Relaxed structures: Fm-3m NbC(100) on I41md NbP(101)

6 cells of NbC(100) on 3 of NbP(101), with [01-1] along [1-1-1]; the film is strained by +2.3% and −3.4% in the plane and +0.4% along its normal. The learned potential PET-MAD placed the film on the substrate, for up to three pairs of terminations. DFT then relaxed up to 6 Å on each side of the interface, with the rest of the substrate held and the rest of the film rigid, and the same atoms of each slab alone.

The interface (36 C, 60 Nb and 24 P atoms), relaxed in r2SCAN+rVV10:
120
Lattice="1.6671 5.9381 0 -10.0029 0 0 0 0 38.4" pbc="T T F"
P -8.348 1.768 6.674
P -5.013 1.768 6.674
P -1.679 1.768 6.674
Nb -6.665 5.631 7.878
Nb -3.331 5.631 7.878
Nb 0.003 5.631 7.878
Nb -6.669 2.3 8.523
Nb -3.334 2.3 8.523
Nb 0 2.3 8.523
P -8.334 4.17 9.027
P -5 4.17 9.027
P -1.666 4.17 9.027
P -8.337 0.981 9.911
P -5.003 0.981 9.911
P -1.668 0.981 9.911
Nb -6.667 4.6 10.941
Nb -3.333 4.6 10.941
Nb 0.001 4.6 10.941
Nb -6.667 1.411 11.753
Nb -3.333 1.411 11.753
Nb 0.002 1.411 11.753
P -8.336 3.233 12.277
P -5.002 3.233 12.277
P -1.667 3.233 12.277
P -8.336 0.03 13.077
P -5.002 0.03 13.077
P -1.667 0.03 13.077
Nb -6.662 3.674 14.146
Nb -3.338 3.675 14.15
Nb -0.002 3.668 14.138
Nb 0.003 0.461 14.941
Nb -6.663 0.449 14.957
Nb -3.337 0.458 14.955
P -8.332 2.28 15.43
P -1.678 2.304 15.445
P -4.992 2.289 15.468
P -6.648 5.032 16.337
P -3.32 5.008 16.325
P 0.004 5.037 16.274
Nb -6.713 2.713 17.27
Nb -3.366 2.714 17.334
Nb 0.022 2.774 17.251
P -1.55 1.268 18.242
Nb -8.323 5.29 18.203
Nb -4.948 5.337 18.232
Nb -1.608 5.465 18.176
P -5.104 1.271 18.461
P -8.35 1.399 18.583
C -5.962 0.78 20.25
C -5.173 3.869 20.32
C -9.05 1.848 20.381
C -8.228 4.838 20.384
C -2.115 2.786 20.521
Nb -7.1 2.952 20.512
C -1.311 5.73 20.469
Nb -0.196 3.782 20.59
Nb -3.196 4.638 20.639
Nb -1.037 0.842 20.68
Nb -3.982 1.763 20.662
Nb -6.302 5.855 20.682
C -7.096 2.82 22.704
C -0.152 3.798 22.731
Nb -8.214 4.761 22.741
Nb -5.996 0.842 22.765
C -0.989 0.826 22.816
Nb -9.023 1.827 22.76
C -4.052 1.806 22.78
Nb -2.101 2.799 22.811
Nb -5.171 3.796 22.765
C -3.222 4.785 22.77
C -6.269 5.777 22.796
Nb -1.28 5.77 22.767
C -5.994 0.827 24.985
Nb -0.993 0.836 24.985
C -9.051 1.825 24.999
Nb -4.048 1.825 24.976
Nb -7.097 2.789 24.957
C -2.101 2.804 25.026
C -5.164 3.803 24.999
Nb -0.151 3.792 24.975
C -8.217 4.787 25.001
Nb -3.223 4.802 24.977
Nb -6.28 5.774 24.974
C -1.27 5.77 25.016
Nb -5.995 0.827 27.231
C -0.993 0.827 27.231
Nb -9.051 1.817 27.231
C -4.05 1.817 27.231
C -7.106 2.806 27.231
Nb -2.105 2.806 27.231
Nb -5.161 3.796 27.231
C -0.16 3.796 27.231
Nb -8.218 4.786 27.231
C -3.216 4.786 27.231
C -6.273 5.775 27.231
Nb -1.271 5.775 27.231
Nb -0.993 0.827 29.431
Nb -4.05 1.817 29.431
Nb -7.106 2.806 29.431
Nb -0.16 3.796 29.431
Nb -3.216 4.786 29.431
Nb -6.273 5.776 29.431
C -5.995 0.827 29.488
C -9.051 1.817 29.488
C -2.105 2.806 29.488
C -5.161 3.796 29.488
C -8.218 4.786 29.488
C -1.271 5.775 29.488
Nb -5.994 0.828 31.558
Nb -9.05 1.818 31.558
Nb -2.104 2.808 31.558
Nb -5.16 3.797 31.558
Nb -8.217 4.787 31.558
Nb -1.27 5.777 31.558
C -0.992 0.827 31.779
C -4.048 1.817 31.779
C -7.105 2.806 31.779
C -0.158 3.796 31.779
C -3.215 4.786 31.779
C -6.271 5.775 31.779

The strained slab of Fm-3m NbC(100) alone (36 C and 36 Nb atoms), relaxed in r2SCAN+rVV10:
72
Lattice="1.6671 5.9381 0 -10.0029 0 0 0 0 25.6" pbc="T T F"
C -6.023 0.752 7.169
C -9.08 1.742 7.169
C -2.133 2.732 7.169
C -5.19 3.721 7.169
C -8.246 4.711 7.169
C -1.3 5.701 7.169
Nb -1.022 0.752 7.351
Nb -4.078 1.742 7.351
Nb -7.135 2.732 7.351
Nb -0.188 3.721 7.351
Nb -3.244 4.711 7.351
Nb -6.301 5.701 7.351
C -1.022 0.752 9.424
C -4.078 1.742 9.424
C -7.135 2.732 9.424
C -0.188 3.721 9.424
C -3.245 4.711 9.424
C -6.301 5.701 9.424
Nb -6.023 0.752 9.495
Nb -9.079 1.742 9.495
Nb -2.133 2.732 9.495
Nb -5.189 3.721 9.495
Nb -8.246 4.711 9.495
Nb -1.299 5.701 9.495
C -6.023 0.753 11.716
Nb -1.022 0.753 11.661
C -9.08 1.742 11.716
Nb -4.079 1.742 11.661
Nb -7.135 2.732 11.662
C -2.133 2.732 11.716
C -5.19 3.722 11.716
Nb -0.189 3.722 11.661
C -8.246 4.711 11.716
Nb -3.245 4.711 11.661
Nb -6.301 5.701 11.661
C -1.3 5.701 11.716
Nb -6.023 0.752 13.929
C -1.022 0.752 13.929
Nb -9.08 1.742 13.929
C -4.078 1.742 13.929
C -7.135 2.732 13.929
Nb -2.133 2.732 13.929
Nb -5.19 3.721 13.929
C -0.188 3.721 13.929
Nb -8.246 4.711 13.929
C -3.245 4.711 13.929
C -6.301 5.701 13.929
Nb -1.3 5.701 13.929
Nb -1.022 0.753 16.129
Nb -4.078 1.742 16.129
Nb -7.135 2.732 16.129
Nb -0.188 3.722 16.129
Nb -3.244 4.711 16.129
Nb -6.301 5.701 16.129
C -6.023 0.752 16.186
C -9.08 1.742 16.186
C -2.133 2.732 16.186
C -5.19 3.721 16.186
C -8.246 4.711 16.186
C -1.3 5.701 16.186
Nb -6.022 0.754 18.256
Nb -9.079 1.743 18.256
Nb -2.132 2.733 18.256
Nb -5.189 3.723 18.256
Nb -8.245 4.712 18.256
Nb -1.299 5.702 18.256
C -1.02 0.752 18.476
C -4.077 1.742 18.476
C -7.133 2.732 18.476
C -0.186 3.721 18.476
C -3.243 4.711 18.476
C -6.299 5.701 18.476

The interface (36 C, 60 Nb and 24 P atoms), relaxed in r2SCAN+rVV10:
120
Lattice="1.6671 5.9381 0 -10.0029 0 0 0 0 38.4" pbc="T T F"
Nb -6.669 5.784 6.904
Nb -3.335 5.784 6.904
Nb 0 5.784 6.904
Nb -6.666 2.273 7.593
Nb -3.331 2.273 7.593
Nb 0.003 2.273 7.593
P -8.335 4.182 7.86
P -5 4.182 7.86
P -1.666 4.182 7.86
P -8.335 1.038 8.951
P -5.001 1.038 8.951
P -1.666 1.038 8.951
Nb -6.667 4.625 9.854
Nb -3.333 4.625 9.854
Nb 0.001 4.625 9.854
Nb -6.667 1.448 10.752
Nb -3.333 1.448 10.752
Nb 0.002 1.448 10.752
P -8.336 3.295 11.228
P -5.002 3.295 11.228
P -1.668 3.295 11.228
P -8.336 0.03 12.039
P -5.002 0.03 12.039
P -1.667 0.03 12.039
Nb -6.669 3.67 13.104
Nb -3.334 3.67 13.104
Nb 0 3.67 13.104
Nb -6.666 0.453 13.921
Nb -3.33 0.453 13.916
Nb -0.003 0.455 13.913
P -8.327 2.279 14.405
P -5.005 2.287 14.429
P -1.679 2.283 14.406
P -6.684 5.027 15.245
P -3.303 5.015 15.243
P 0.023 5.021 15.253
Nb -0.005 2.699 16.24
Nb -6.68 2.718 16.289
Nb -3.337 2.72 16.307
Nb -4.948 5.545 17.057
Nb -1.611 5.489 17.113
Nb -8.309 5.465 17.162
P -8.374 1.377 17.623
P -5.029 1.389 17.636
P -1.681 1.411 17.653
P 0.026 3.878 18.364
P -6.502 4.138 18.371
P -3.296 4.119 18.354
C -0.067 2.984 20.026
C -3.129 3.909 20.145
C -6.16 4.932 20.125
C -3.916 0.96 20.245
Nb -5.901 0.048 20.323
C -0.887 0 20.257
Nb -8.915 1.021 20.314
C -6.997 1.961 20.313
Nb -8.146 4.041 20.343
Nb -1.965 1.861 20.351
Nb -5.08 2.829 20.368
Nb -1.224 4.989 20.398
Nb -0.895 0.007 22.517
C -8.957 0.986 22.485
Nb -3.951 0.969 22.523
Nb -7.019 1.956 22.527
C -2.005 1.973 22.499
Nb -0.044 2.942 22.5
C -5.074 2.962 22.468
Nb -3.117 3.939 22.492
C -8.123 3.96 22.485
C -1.171 4.933 22.507
Nb -6.192 4.966 22.485
C -4.237 5.914 22.468
Nb -8.952 0.982 24.704
Nb -2.004 1.977 24.694
Nb -5.059 2.94 24.703
C -0.062 2.963 24.72
Nb -8.117 3.942 24.711
C -3.123 3.947 24.721
C -6.176 4.938 24.721
Nb -1.184 4.955 24.702
Nb -4.24 5.929 24.699
C -3.952 0.978 24.754
C -7.009 1.973 24.754
C 0.772 5.926 24.751
C -8.955 0.981 26.964
Nb -3.953 0.981 26.964
Nb -7.01 1.97 26.964
C -2.008 1.97 26.964
C -5.065 2.96 26.964
Nb -0.063 2.96 26.964
C -8.121 3.95 26.964
Nb -3.12 3.95 26.964
Nb -6.176 4.939 26.964
C -1.174 4.939 26.964
C -4.231 5.929 26.964
Nb 0.77 5.929 26.964
Nb -8.954 0.981 29.164
C -3.953 0.981 29.221
C -7.01 1.97 29.221
Nb -2.008 1.971 29.164
Nb -5.064 2.96 29.164
C -0.063 2.96 29.221
Nb -8.121 3.95 29.164
C -3.119 3.95 29.221
C -6.176 4.939 29.221
Nb -1.174 4.94 29.164
Nb -4.231 5.929 29.164
C 0.771 5.929 29.221
Nb -3.952 0.982 31.291
Nb -7.009 1.972 31.291
Nb -0.062 2.961 31.291
Nb -3.119 3.951 31.291
Nb -6.175 4.941 31.291
Nb 0.771 5.93 31.291
C -8.953 0.981 31.511
C -2.006 1.97 31.511
C -5.063 2.96 31.511
C -8.119 3.95 31.511
C -1.173 4.939 31.511
C -4.229 5.929 31.511
